Relaxed structures from a DFT study of gaseous AsH; name: arsenic monohydride

They can include metastable forms and fragments. An ion may have rearranged or come apart. Learned potentials proposed many of the starting structures.

The neutral form of AsH (1 As and 1 H atoms, triplet), relaxed in ωB97X-D3(BJ):
2
pbc="F F F"
As 0.713 0.209 -0.174
H -0.713 -0.209 0.174

The cation of AsH (1 As and 1 H atoms, charge +1, doublet), relaxed in ωB97X-D3(BJ):
2
pbc="F F F"
As 0.721 0.19 -0.167
H -0.721 -0.19 0.167

The anion of AsH (1 As and 1 H atoms, charge -1, doublet), relaxed in ωB97X-D3(BJ):
2
pbc="F F F"
As 0.722 0.201 -0.178
H -0.722 -0.201 0.178
